Relaxed structures from a DFT study of B on Si's site at the C core of the basal 30° Shockley partial in SiC (P63mc)

They can include metastable forms and reference structures, such as a clean host or a free molecule. Learned potentials proposed many of the starting structures, and made any amorphous part.

The defect in the dipole's cell (BC448Si447, net moment 1 μB), relaxed in r2SCAN:
896
Lattice="19.1785 -20.1684 -0.681 18.2296 20.1684 0.7312 0 0 12.3107" pbc="T T T"
C 20.703 -0.311 0.017
Si 20.808 -2.198 0.138
C 17.269 -17.957 0.186
Si 20.839 -17.332 0.192
C 20.888 -15.442 0.247
C 20.895 -5.352 0.245
Si 19.099 -4.724 0.231
C 19.049 -2.832 0.162
C 24.429 -2.8 0.191
Si 15.478 -2.175 0.177
Si 26.203 -2.143 0.205
C 15.552 -15.434 0.282
Si 19.116 -14.808 0.257
C 19.141 -12.913 0.289
C 24.502 -12.927 0.313
Si 15.586 -12.284 0.324
Si 20.927 -12.289 0.291
C 15.592 -10.402 0.325
C 20.932 -10.397 0.303
Si 17.369 -9.768 0.302
Si 22.713 -9.763 0.324
C 17.361 -7.877 0.286
C 22.705 -7.861 0.319
Si 15.582 -7.253 0.299
Si 20.916 -7.242 0.285
C 15.561 -5.373 0.272
Si 13.783 -4.743 0.309
Si 24.469 -4.699 0.282
C 13.742 -2.858 0.274
Si 10.265 -2.31 0.333
C 13.805 -12.903 0.363
C 10.258 -10.39 0.427
C 26.288 -10.404 0.384
Si 12.038 -9.77 0.376
Si 28.072 -9.772 0.45
C 12.034 -7.891 0.357
Si 10.256 -7.279 0.416
Si 26.284 -7.216 0.393
C 10.253 -5.409 0.419
C 26.279 -5.3 0.361
C 28.066 -7.856 0.475
Si 8.485 -4.779 0.494
Si 29.895 -4.703 0.539
C 8.495 -2.902 0.534
C 31.672 -5.35 0.592
C 29.937 -2.8 0.596
Si 5.004 -2.22 0.648
Si 8.689 0.249 0.588
C 3.222 -2.844 0.663
Si 31.753 -2.194 0.682
C 5.079 -0.327 0.745
C 31.877 -0.297 0.827
Si 3.331 0.312 0.773
Si 35.422 0.321 0.83
Si 30.144 0.348 0.899
C 3.427 2.203 0.871
Si 7.059 2.785 0.936
C 8.853 2.116 0.989
C 30.201 2.244 1.02
Si 33.743 2.848 0.955
C 7.093 4.685 0.995
Si 5.308 5.337 0.963
Si 7.114 7.858 1.04
Si 28.481 2.976 1.142
Si 10.703 5.293 1.122
Si 32.02 5.379 1.067
C 10.691 7.211 1.124
C 28.489 4.827 1.163
Si 26.708 5.425 1.243
C 26.708 7.299 1.234
Si 12.475 7.846 1.205
Si 28.487 7.909 1.173
C 12.465 9.752 1.215
Si 24.926 10.402 1.228
C 24.93 12.282 1.223
Si 12.473 12.919 1.246
C 24.997 2.253 1.324
C 12.498 4.683 1.26
C 23.181 4.753 1.327
Si 16.07 5.333 1.321
Si 21.399 5.373 1.346
C 16.051 7.238 1.282
C 21.384 7.264 1.312
Si 17.824 7.87 1.305
Si 23.151 7.899 1.287
C 17.817 9.763 1.292
C 23.15 9.777 1.267
Si 14.249 10.385 1.261
Si 19.595 10.397 1.293
C 14.253 12.29 1.28
C 19.603 12.292 1.299
Si 17.828 12.913 1.307
Si 23.16 12.91 1.269
C 17.852 14.804 1.337
C 23.176 14.793 1.299
Si 16.082 15.436 1.335
Si 21.412 15.432 1.335
C 14.338 2.188 1.424
C 19.704 2.215 1.433
Si 12.528 2.78 1.352
Si 17.907 2.83 1.425
Si 23.217 2.867 1.379
C 17.864 4.722 1.36
C 16.131 17.334 1.394
Si 17.924 17.963 1.412
C 23.342 -0.297 1.538
Si 19.789 0.321 1.536
Si 25.066 0.356 1.451
C 18.001 19.859 1.489
C 18.043 -0.319 1.569
Si 14.454 0.295 1.556
C 19.932 -17.959 1.716
Si 18.17 -17.328 1.734
C 16.386 -2.835 1.726
C 21.727 -2.821 1.7
Si 18.139 -2.203 1.686
Si 23.494 -2.184 1.695
C 12.664 -0.351 1.693
C 18.216 -15.439 1.79
Si 16.449 -14.803 1.821
Si 21.795 -14.815 1.795
C 21.819 -12.916 1.827
Si 18.253 -12.287 1.833
Si 23.608 -12.295 1.85
C 18.26 -10.4 1.84
Si 20.038 -9.765 1.839
C 14.695 -7.879 1.848
C 20.029 -7.87 1.826
Si 18.245 -7.247 1.817
C 18.222 -5.361 1.782
C 23.58 -5.334 1.822
Si 16.435 -4.726 1.789
Si 21.777 -4.717 1.778
C 27.205 -2.721 1.821
Si 12.833 -2.227 1.803
C 16.471 -12.912 1.853
Si 12.925 -12.271 1.913
C 12.928 -10.397 1.906
C 23.61 -10.396 1.869
Si 14.703 -9.766 1.867
Si 25.394 -9.763 1.914
C 25.387 -7.848 1.921
Si 12.915 -7.259 1.883
Si 23.595 -7.232 1.862
C 12.896 -5.377 1.866
Si 11.117 -4.752 1.943
Si 27.189 -4.66 1.905
Si 9.365 -9.77 1.975
C 9.364 -7.897 1.961
Si 7.591 -7.272 2.021
Si 28.966 -7.229 2.032
C 7.6 -5.399 2.043
C 28.975 -5.319 2.047
C 11.07 -2.83 1.951
Si 5.842 -4.748 2.104
Si 7.672 -2.256 2.114
Si 29.049 -2.164 2.136
Si 32.583 -4.726 2.155
C 5.879 -2.855 2.161
C 32.631 -2.825 2.22
Si 2.351 -2.209 2.213
C 7.833 -0.365 2.192
Si 34.434 -2.203 2.26
C 2.421 -0.313 2.289
Si 0.669 0.319 2.311
Si 6.033 0.287 2.274
C 29.273 -0.293 2.442
C 34.521 -0.306 2.358
Si 32.768 0.33 2.391
Si 27.635 0.551 2.356
C 6.128 2.175 2.442
Si 4.349 2.819 2.427
C 32.846 2.219 2.489
C 4.396 4.713 2.486
Si 9.788 2.725 2.619
Si 31.099 2.866 2.558
C 9.793 4.646 2.626
C 31.126 4.751 2.612
Si 8.005 5.307 2.559
C 8.009 7.221 2.584
C 27.62 2.369 2.708
Si 29.372 5.423 2.693
C 29.376 7.296 2.704
Si 9.795 7.846 2.652
C 9.787 9.755 2.679
Si 11.571 10.388 2.744
Si 25.85 2.924 2.829
C 25.827 4.792 2.802
Si 13.396 5.324 2.799
Si 24.05 5.4 2.848
C 13.375 7.229 2.761
C 24.043 7.283 2.823
Si 15.154 7.859 2.809
Si 20.49 7.883 2.848
Si 25.816 7.907 2.779
C 15.144 9.756 2.806
C 20.486 9.77 2.83
C 25.816 9.778 2.76
Si 16.925 10.391 2.828
Si 22.261 10.403 2.81
C 11.569 12.299 2.77
C 16.932 12.29 2.841
C 22.268 12.291 2.811
Si 15.153 12.912 2.829
Si 20.496 12.914 2.838
C 11.608 2.137 2.897
C 22.357 2.23 2.938
Si 15.233 2.816 2.947
C 15.19 4.71 2.869
C 20.526 4.735 2.897
Si 18.739 5.357 2.891
C 18.72 7.253 2.851
C 15.178 14.807 2.859
C 20.517 14.802 2.868
Si 18.751 15.435 2.885
C 18.795 17.33 2.942
C 26.06 -0.246 3.012
C 17.036 2.205 2.978
Si 20.569 2.846 2.957
C 15.399 -0.332 3.123
C 20.698 -0.31 3.101
Si 17.141 0.309 3.087
Si 22.441 0.337 3.056
C 19.046 -2.83 3.242
Si 20.807 -2.198 3.218
C 17.271 -17.957 3.264
Si 20.84 -17.333 3.268
C 20.889 -15.442 3.324
Si 19.116 -14.808 3.334
C 15.563 -5.371 3.347
C 20.894 -5.351 3.324
Si 19.099 -4.724 3.31
C 13.743 -2.865 3.333
C 24.447 -2.787 3.267
Si 15.49 -2.215 3.255
Si 26.232 -2.125 3.286
Si 11.799 0.254 3.289
C 15.553 -15.434 3.359
C 13.807 -12.903 3.441
C 19.141 -12.913 3.367
C 24.5 -12.923 3.391
Si 15.587 -12.284 3.4
Si 20.927 -12.289 3.368
C 15.593 -10.402 3.4
C 20.932 -10.397 3.38
Si 17.369 -9.768 3.379
Si 22.713 -9.763 3.402
C 12.034 -7.891 3.434
C 17.362 -7.877 3.362
C 22.704 -7.861 3.397
Si 15.583 -7.254 3.376
Si 20.915 -7.242 3.364
C 26.281 -5.3 3.436
Si 13.783 -4.751 3.384
Si 24.476 -4.692 3.358
C 10.257 -10.389 3.506
C 26.288 -10.404 3.462
Si 12.038 -9.77 3.452
Si 28.072 -9.772 3.528
Si 10.255 -7.282 3.485
Si 26.284 -7.216 3.469
C 10.249 -5.415 3.491
C 28.067 -7.856 3.552
Si 8.479 -4.787 3.584
Si 29.894 -4.707 3.62
C 8.476 -2.916 3.645
Si 10.234 -2.313 3.596
C 31.672 -5.352 3.671
C 3.222 -2.844 3.735
C 29.936 -2.805 3.684
Si 5.004 -2.22 3.717
Si 31.752 -2.192 3.766
C 5.085 -0.326 3.789
Si 3.333 0.312 3.831
Si 8.599 0.263 3.84
C 31.865 -0.295 3.922
Si 35.425 0.321 3.91
C 3.429 2.202 3.945
Si 30.121 0.356 3.979
Si 7.041 2.802 4.022
Si 33.744 2.848 4.033
Si 5.303 5.342 4.042
C 8.814 2.139 4.085
C 30.21 2.241 4.104
C 7.083 4.695 4.074
Si 32.022 5.379 4.144
Si 7.113 7.858 4.118
C 10.221 -0.506 4.159
Si 28.488 2.936 4.22
C 28.486 4.802 4.247
Si 10.703 5.293 4.197
C 10.691 7.211 4.2
C 12.504 4.688 4.33
Si 26.71 5.419 4.321
C 26.71 7.295 4.312
Si 12.475 7.848 4.283
Si 28.487 7.91 4.252
C 12.465 9.752 4.293
C 23.15 9.777 4.344
Si 14.25 10.385 4.338
Si 24.926 10.403 4.305
C 24.93 12.283 4.299
Si 12.473 12.918 4.323
Si 23.16 12.911 4.345
C 25 2.265 4.399
Si 12.539 2.792 4.427
C 17.863 4.723 4.439
C 23.182 4.754 4.404
Si 16.072 5.342 4.407
Si 21.399 5.373 4.423
C 16.051 7.242 4.362
C 21.384 7.265 4.389
Si 17.825 7.872 4.383
Si 23.151 7.898 4.363
C 17.818 9.764 4.37
Si 19.595 10.398 4.37
C 14.253 12.289 4.358
C 19.604 12.292 4.377
Si 17.828 12.913 4.385
C 17.853 14.804 4.415
C 23.176 14.793 4.372
Si 16.083 15.436 4.413
Si 21.412 15.432 4.41
Si 25.112 0.382 4.51
C 14.357 2.191 4.497
C 19.702 2.215 4.512
Si 17.907 2.832 4.509
Si 23.216 2.869 4.454
C 16.132 17.333 4.472
Si 17.925 17.963 4.491
C 23.374 -0.289 4.609
Si 19.788 0.321 4.622
C 18.003 19.859 4.57
C 18.037 -0.317 4.662
Si 14.536 0.297 4.665
C 19.935 -17.96 4.794
Si 18.171 -17.329 4.813
C 16.38 -2.838 4.814
C 21.733 -2.817 4.776
Si 18.136 -2.204 4.768
Si 23.503 -2.178 4.769
C 12.847 -0.366 4.751
C 18.217 -15.44 4.868
Si 16.449 -14.803 4.899
Si 21.792 -14.811 4.874
C 16.471 -12.911 4.931
C 21.818 -12.913 4.905
Si 18.253 -12.287 4.911
Si 23.607 -12.295 4.929
C 18.259 -10.4 4.917
C 23.61 -10.396 4.947
Si 14.708 -9.772 4.945
Si 20.038 -9.766 4.916
C 14.706 -7.891 4.925
C 20.028 -7.87 4.904
Si 18.244 -7.247 4.896
Si 23.596 -7.231 4.938
C 12.929 -5.417 4.945
C 18.22 -5.36 4.861
C 23.582 -5.333 4.897
Si 16.432 -4.729 4.873
Si 21.779 -4.715 4.855
C 27.196 -2.731 4.903
Si 12.876 -2.257 4.881
Si 12.926 -12.27 4.99
C 12.929 -10.396 4.984
Si 25.394 -9.763 4.991
C 9.366 -7.89 5.04
C 25.387 -7.848 4.998
Si 12.931 -7.281 4.961
Si 11.156 -4.834 5.018
Si 27.187 -4.666 4.983
C 11.168 -3.007 5.019
Si 9.366 -9.767 5.053
Si 7.59 -7.275 5.101
Si 28.965 -7.231 5.11
C 7.591 -5.404 5.125
C 28.973 -5.323 5.126
Si 5.831 -4.754 5.182
Si 32.584 -4.728 5.232
C 5.845 -2.869 5.241
Si 7.606 -2.249 5.197
Si 29.023 -2.166 5.209
C 32.635 -2.828 5.297
Si 2.358 -2.209 5.291
Si 34.436 -2.203 5.338
C 7.617 -0.357 5.294
C 2.44 -0.313 5.367
C 34.526 -0.307 5.436
Si 0.678 0.317 5.39
Si 5.933 0.304 5.367
C 29.168 -0.268 5.487
Si 32.778 0.332 5.462
C 6.103 2.189 5.523
Si 4.337 2.831 5.508
C 32.851 2.22 5.568
Si 31.106 2.87 5.633
C 4.389 4.721 5.564
Si 8.007 5.308 5.636
Si 9.806 2.737 5.688
C 9.798 4.652 5.702
C 31.128 4.753 5.689
C 8.009 7.221 5.662
Si 9.795 7.845 5.73
C 27.595 2.36 5.784
Si 29.374 5.423 5.764
C 13.374 7.227 5.839
C 29.377 7.295 5.78
C 9.788 9.754 5.757
C 25.817 9.78 5.837
Si 11.571 10.387 5.823
C 11.569 12.299 5.848
C 10.247 -0.514 5.897
Si 25.828 2.933 5.91
C 25.824 4.796 5.882
Si 13.393 5.321 5.883
Si 24.047 5.403 5.926
C 18.721 7.254 5.929
C 24.043 7.284 5.901
Si 15.154 7.859 5.89
Si 20.491 7.884 5.925
Si 25.816 7.908 5.856
C 15.144 9.756 5.884
C 20.486 9.77 5.908
Si 16.925 10.39 5.907
Si 22.262 10.404 5.888
C 16.932 12.289 5.919
C 22.269 12.292 5.889
Si 15.154 12.911 5.906
Si 20.497 12.915 5.916
C 15.179 14.806 5.936
C 20.519 14.803 5.946
Si 27.613 0.551 6
C 11.639 2.154 5.957
C 22.358 2.231 6.014
Si 15.229 2.815 6.04
Si 20.569 2.847 6.036
C 15.189 4.71 5.95
C 20.527 4.735 5.974
Si 18.74 5.357 5.971
Si 18.752 15.435 5.963
C 18.799 17.331 6.02
C 25.988 -0.277 6.1
Si 22.448 0.338 6.128
C 17.033 2.206 6.062
C 20.703 -0.309 6.178
Si 11.874 0.264 6.207
Si 17.135 0.311 6.198
C 17.271 -17.957 6.343
Si 20.839 -17.332 6.348
C 19.048 -2.829 6.32
C 24.437 -2.796 6.348
Si 20.809 -2.197 6.295
C 15.389 -0.326 6.26
C 15.553 -15.434 6.438
C 20.888 -15.442 6.402
Si 19.116 -14.807 6.413
C 19.141 -12.913 6.445
Si 20.927 -12.288 6.446
C 17.361 -7.876 6.441
Si 20.916 -7.242 6.441
C 15.563 -5.37 6.431
C 20.894 -5.35 6.401
Si 19.099 -4.723 6.389
Si 24.471 -4.699 6.437
C 13.741 -2.861 6.431
Si 15.488 -2.21 6.357
Si 26.215 -2.156 6.37
C 13.806 -12.903 6.519
C 24.502 -12.927 6.469
Si 15.587 -12.284 6.479
C 15.593 -10.402 6.48
C 20.932 -10.397 6.458
C 26.288 -10.404 6.54
Si 12.038 -9.77 6.531
Si 17.369 -9.768 6.458
Si 22.714 -9.763 6.479
C 12.034 -7.891 6.512
C 22.705 -7.86 6.474
Si 15.582 -7.253 6.456
Si 26.284 -7.218 6.547
C 26.28 -5.302 6.515
Si 13.781 -4.749 6.468
Si 10.255 -2.315 6.492
C 10.257 -10.39 6.583
Si 28.072 -9.773 6.606
C 28.066 -7.857 6.631
Si 10.255 -7.281 6.573
C 10.251 -5.413 6.577
C 31.672 -5.351 6.748
Si 8.482 -4.782 6.651
Si 29.894 -4.706 6.694
C 8.489 -2.906 6.689
Si 8.674 0.248 6.745
C 3.221 -2.844 6.819
C 29.934 -2.801 6.75
Si 5.003 -2.221 6.804
Si 31.753 -2.197 6.838
C 5.077 -0.327 6.903
Si 3.33 0.312 6.931
C 31.869 -0.298 6.982
Si 35.424 0.321 6.988
Si 30.146 0.358 7.047
C 3.427 2.203 7.027
C 8.85 2.114 7.144
Si 7.057 2.786 7.093
Si 33.745 2.848 7.112
Si 5.307 5.337 7.119
C 30.206 2.245 7.175
C 7.092 4.685 7.151
Si 32.021 5.379 7.222
Si 7.114 7.857 7.196
Si 28.492 2.97 7.3
C 28.487 4.818 7.32
Si 10.702 5.292 7.279
C 10.691 7.21 7.279
Si 28.487 7.909 7.329
C 12.498 4.683 7.414
Si 26.706 5.424 7.4
C 16.051 7.24 7.441
C 26.709 7.297 7.389
Si 12.474 7.847 7.362
Si 23.151 7.899 7.442
C 12.465 9.752 7.371
C 17.817 9.763 7.448
C 23.15 9.777 7.422
Si 14.249 10.385 7.417
Si 19.595 10.398 7.448
Si 24.926 10.402 7.384
C 14.253 12.29 7.436
C 24.93 12.281 7.379
Si 12.473 12.918 7.401
Si 23.16 12.91 7.425
C 24.992 2.259 7.48
Si 12.528 2.78 7.515
Si 23.209 2.871 7.535
C 17.864 4.724 7.517
C 23.18 4.755 7.482
Si 16.071 5.337 7.491
Si 21.397 5.374 7.502
C 21.383 7.265 7.467
Si 17.825 7.871 7.461
C 19.604 12.292 7.454
Si 17.828 12.913 7.462
C 17.853 14.804 7.492
C 23.176 14.792 7.455
Si 16.082 15.436 7.491
Si 21.412 15.431 7.491
Si 25.064 0.37 7.615
C 14.338 2.187 7.582
C 19.703 2.216 7.589
Si 17.906 2.832 7.592
C 16.132 17.333 7.551
Si 17.925 17.963 7.569
C 18.002 19.859 7.647
C 18.04 -0.316 7.749
C 23.348 -0.297 7.695
Si 19.787 0.321 7.703
Si 18.137 -2.201 7.85
C 12.663 -0.352 7.848
Si 14.452 0.295 7.806
C 19.932 -17.959 7.872
Si 18.171 -17.328 7.891
C 18.216 -15.439 7.946
C 18.221 -5.359 7.939
Si 21.777 -4.717 7.934
C 16.384 -2.83 7.901
C 21.73 -2.82 7.856
Si 23.496 -2.184 7.852
Si 16.45 -14.802 7.977
Si 21.796 -14.815 7.951
C 16.471 -12.912 8.009
C 21.819 -12.916 7.983
Si 18.253 -12.287 7.989
Si 23.608 -12.295 8.005
C 18.26 -10.4 7.995
C 23.61 -10.396 8.024
Si 14.703 -9.766 8.022
Si 20.038 -9.765 7.994
C 14.695 -7.879 8.003
C 20.029 -7.869 7.981
Si 12.914 -7.259 8.04
Si 18.244 -7.246 7.974
Si 23.595 -7.232 8.017
C 12.895 -5.377 8.024
C 23.58 -5.333 7.977
Si 16.434 -4.723 7.956
C 27.199 -2.73 7.98
Si 12.832 -2.228 7.966
Si 12.925 -12.271 8.068
C 12.928 -10.397 8.062
Si 9.365 -9.77 8.131
Si 25.394 -9.763 8.069
C 9.364 -7.897 8.118
C 25.387 -7.849 8.076
Si 11.117 -4.752 8.099
Si 27.187 -4.668 8.062
C 11.069 -2.831 8.104
Si 7.591 -7.272 8.178
Si 28.966 -7.23 8.188
C 7.6 -5.399 8.201
C 28.974 -5.319 8.203
Si 5.842 -4.748 8.26
Si 32.582 -4.726 8.311
C 5.88 -2.855 8.318
Si 7.673 -2.257 8.273
Si 29.036 -2.177 8.285
C 32.629 -2.825 8.376
Si 2.351 -2.209 8.369
Si 34.433 -2.203 8.416
C 7.835 -0.366 8.351
C 2.421 -0.314 8.447
Si 6.035 0.287 8.432
C 34.516 -0.306 8.514
Si 0.67 0.319 8.468
Si 32.763 0.332 8.547
C 29.226 -0.286 8.564
Si 27.607 0.549 8.646
C 6.129 2.175 8.599
C 32.845 2.22 8.646
Si 4.349 2.819 8.583
C 4.396 4.713 8.641
Si 31.1 2.869 8.718
Si 8.007 5.305 8.715
C 8.009 7.22 8.74
Si 9.796 2.721 8.777
C 9.794 4.643 8.781
C 31.125 4.752 8.767
Si 29.371 5.421 8.849
Si 9.796 7.843 8.809
C 9.788 9.753 8.835
C 27.606 2.359 8.857
C 13.376 7.226 8.916
C 29.376 7.294 8.858
Si 25.816 7.907 8.935
C 25.816 9.778 8.915
Si 11.571 10.387 8.9
C 11.569 12.299 8.926
Si 25.832 2.929 8.991
C 15.188 4.697 9.029
C 25.825 4.793 8.958
Si 13.398 5.317 8.959
Si 18.739 5.358 9.049
Si 24.047 5.401 9.005
C 18.721 7.254 9.007
C 24.043 7.283 8.979
Si 15.154 7.859 8.968
Si 20.49 7.884 9.003
C 15.144 9.756 8.962
C 20.486 9.77 8.986
Si 16.925 10.391 8.984
Si 22.261 10.403 8.966
C 16.931 12.29 8.996
C 22.268 12.291 8.966
Si 15.153 12.912 8.984
Si 20.496 12.914 8.994
C 15.177 14.807 9.014
C 20.517 14.802 9.024
Si 18.751 15.435 9.041
C 11.612 2.134 9.051
C 17.035 2.206 9.137
C 22.353 2.231 9.093
Si 15.222 2.785 9.137
Si 20.566 2.847 9.114
C 20.526 4.736 9.053
C 18.796 17.33 9.098
C 26.045 -0.254 9.176
Si 22.435 0.337 9.213
C 20.696 -0.311 9.255
Si 17.097 0.309 9.275
C 17.27 -17.957 9.419
Si 20.841 -17.333 9.424
C 19.047 -2.832 9.399
C 24.445 -2.789 9.425
Si 15.474 -2.173 9.435
Si 20.806 -2.198 9.374
C 15.339 -0.293 9.39
C 15.553 -15.434 9.515
C 20.889 -15.442 9.48
Si 19.117 -14.808 9.49
C 19.141 -12.913 9.522
C 24.501 -12.924 9.546
Si 20.927 -12.289 9.523
C 20.932 -10.397 9.535
Si 17.369 -9.768 9.535
C 17.361 -7.877 9.517
Si 15.582 -7.254 9.533
Si 20.915 -7.242 9.519
C 15.562 -5.373 9.504
C 20.894 -5.352 9.479
Si 13.783 -4.746 9.542
Si 19.099 -4.724 9.467
Si 24.474 -4.695 9.515
C 13.742 -2.864 9.489
Si 26.228 -2.139 9.452
Si 11.845 0.256 9.469
C 13.806 -12.903 9.596
Si 15.587 -12.284 9.555
C 15.593 -10.402 9.555
C 26.288 -10.404 9.617
Si 12.038 -9.77 9.607
Si 22.713 -9.764 9.557
C 12.034 -7.891 9.589
C 22.704 -7.862 9.552
Si 10.256 -7.28 9.642
Si 26.284 -7.218 9.625
C 10.252 -5.412 9.649
C 26.28 -5.302 9.593
C 10.257 -10.389 9.661
Si 28.072 -9.773 9.683
C 28.067 -7.857 9.708
Si 8.483 -4.785 9.74
C 31.67 -5.349 9.826
Si 29.892 -4.703 9.776
C 8.483 -2.913 9.801
C 29.928 -2.796 9.837
Si 10.244 -2.308 9.754
C 3.223 -2.844 9.891
Si 5.005 -2.22 9.874
Si 31.745 -2.191 9.92
C 5.088 -0.326 9.947
Si 3.335 0.312 9.988
Si 8.619 0.262 9.996
C 31.843 -0.293 10.07
Si 35.424 0.322 10.064
C 3.43 2.202 10.101
Si 30.097 0.365 10.153
C 8.819 2.139 10.241
Si 7.046 2.8 10.177
Si 33.744 2.849 10.189
C 7.085 4.694 10.23
Si 5.304 5.341 10.197
C 10.249 -0.501 10.316
C 30.2 2.245 10.256
Si 32.021 5.379 10.3
Si 7.114 7.857 10.273
Si 28.475 2.937 10.391
C 28.482 4.802 10.398
Si 10.71 5.285 10.352
C 10.693 7.207 10.355
Si 12.475 7.845 10.439
Si 28.486 7.911 10.406
C 12.465 9.751 10.448
C 12.51 4.674 10.486
Si 26.708 5.421 10.479
C 16.051 7.239 10.518
C 21.383 7.265 10.544
C 26.709 7.296 10.467
Si 17.824 7.871 10.539
Si 23.151 7.899 10.519
C 17.817 9.763 10.526
C 23.15 9.777 10.499
Si 14.249 10.385 10.494
Si 19.595 10.397 10.526
Si 24.926 10.403 10.461
C 14.252 12.29 10.513
C 19.603 12.292 10.532
C 24.93 12.283 10.455
Si 12.472 12.919 10.479
Si 17.828 12.913 10.54
Si 23.16 12.911 10.501
C 23.176 14.793 10.528
C 24.992 2.262 10.554
Si 12.572 2.761 10.584
Si 23.213 2.869 10.61
C 17.864 4.723 10.595
C 23.18 4.755 10.559
Si 16.068 5.334 10.564
Si 21.398 5.374 10.579
C 17.853 14.804 10.57
Si 16.082 15.436 10.568
Si 21.413 15.432 10.566
C 16.132 17.333 10.627
Si 17.925 17.963 10.646
Si 25.09 0.373 10.681
C 14.359 2.083 10.655
C 19.701 2.215 10.668
Si 17.904 2.83 10.665
C 18.002 19.859 10.725
C 18.037 -0.32 10.815
C 23.355 -0.29 10.754
B 14.511 0.274 10.807
Si 19.781 0.32 10.776
C 19.935 -17.96 10.949
C 21.731 -2.82 10.93
Si 18.132 -2.203 10.923
Si 23.496 -2.177 10.925
C 12.964 -0.307 10.897
Si 18.171 -17.329 10.968
C 18.216 -15.44 11.023
Si 21.793 -14.811 11.029
C 18.22 -5.361 11.016
Si 16.431 -4.725 11.028
Si 21.779 -4.716 11.011
C 16.379 -2.839 10.968
Si 12.898 -2.21 11.032
Si 16.449 -14.803 11.054
C 16.471 -12.911 11.086
C 21.818 -12.913 11.061
Si 12.925 -12.27 11.145
Si 18.253 -12.287 11.066
Si 23.608 -12.295 11.084
C 12.929 -10.396 11.139
C 18.259 -10.4 11.073
C 23.61 -10.396 11.103
Si 14.708 -9.772 11.1
Si 20.038 -9.766 11.072
Si 25.394 -9.763 11.147
C 14.706 -7.892 11.081
C 20.028 -7.87 11.059
Si 12.932 -7.279 11.117
Si 18.243 -7.247 11.051
Si 23.596 -7.232 11.094
C 12.931 -5.417 11.1
C 23.581 -5.335 11.052
Si 27.186 -4.665 11.14
C 27.194 -2.734 11.059
Si 9.366 -9.766 11.209
C 9.366 -7.889 11.196
C 25.387 -7.848 11.154
Si 11.164 -4.823 11.172
C 11.185 -2.995 11.174
Si 7.59 -7.274 11.256
Si 28.965 -7.23 11.265
C 7.593 -5.403 11.28
C 28.973 -5.321 11.281
Si 5.833 -4.753 11.338
Si 32.583 -4.726 11.387
C 5.849 -2.868 11.397
C 32.633 -2.826 11.45
Si 2.358 -2.209 11.446
Si 7.612 -2.248 11.353
Si 29.018 -2.153 11.372
C 7.63 -0.356 11.448
Si 34.434 -2.203 11.491
C 2.439 -0.313 11.522
Si 0.678 0.318 11.544
Si 5.943 0.303 11.522
C 34.52 -0.306 11.586
Si 32.77 0.333 11.617
C 29.153 -0.26 11.654
C 6.106 2.188 11.678
C 32.846 2.221 11.721
Si 4.34 2.83 11.663
C 4.39 4.72 11.719
Si 9.815 2.736 11.843
Si 31.099 2.869 11.792
C 31.126 4.753 11.843
Si 8.009 5.307 11.791
C 8.009 7.221 11.817
C 27.587 2.373 11.934
C 9.8 4.652 11.858
Si 29.372 5.424 11.919
C 29.377 7.297 11.932
Si 9.796 7.843 11.885
C 9.788 9.753 11.912
C 10.275 -0.509 12.049
C 25.82 4.799 12.037
Si 13.397 5.312 12.033
C 13.375 7.223 11.994
Si 15.153 7.857 12.043
Si 25.816 7.909 12.012
C 15.143 9.756 12.039
C 25.817 9.781 11.992
Si 11.571 10.387 11.977
Si 22.261 10.404 12.043
C 11.569 12.299 12.003
C 22.269 12.293 12.044
C 11.641 2.157 12.113
Si 25.831 2.934 12.063
C 15.186 4.69 12.099
C 20.527 4.736 12.13
Si 18.74 5.357 12.125
Si 24.046 5.404 12.082
C 18.721 7.253 12.084
C 24.042 7.286 12.056
Si 20.491 7.884 12.081
C 20.486 9.77 12.063
Si 16.924 10.39 12.062
C 16.931 12.289 12.074
Si 15.153 12.912 12.062
Si 20.496 12.915 12.071
C 15.178 14.807 12.091
C 20.519 14.803 12.101
Si 18.752 15.436 12.118
C 25.946 -0.285 12.218
C 17.034 2.204 12.214
C 22.358 2.23 12.171
Si 15.216 2.771 12.159
Si 20.569 2.846 12.19
C 18.799 17.331 12.175
C 15.338 -0.298 12.31
Si 11.918 0.268 12.332
Si 17.093 0.309 12.321
Si 22.445 0.336 12.281
Si 27.585 0.555 12.293
